Relaxed crystal structures

Ti6MoCo5 (Immm), relaxed in r2SCAN:
{"group": "Immm", "cell": {"a": 4.263, "b": 6.022, "c": 12.788}, "sites": [["Ti", "4g", 0, 0.2533, 0], ["Ti", "8l", 0, 0.2486, 0.332], ["Mo", "2b", 0, 0.5, 0.5], ["Co", "2c", 0.5, 0.5, 0], ["Co", "4i", 0, 0, 0.1687], ["Co", "4j", 0.5, 0, 0.3318]]}

HfFeCo4 (F-43m), relaxed in r2SCAN:
{"group": "F-43m", "cell": {"a": 6.709}, "sites": [["Hf", "4a", 0, 0, 0], ["Fe", "4c", 0.25, 0.25, 0.25], ["Co", "16e", 0.6248, 0.6248, 0.6248]]}
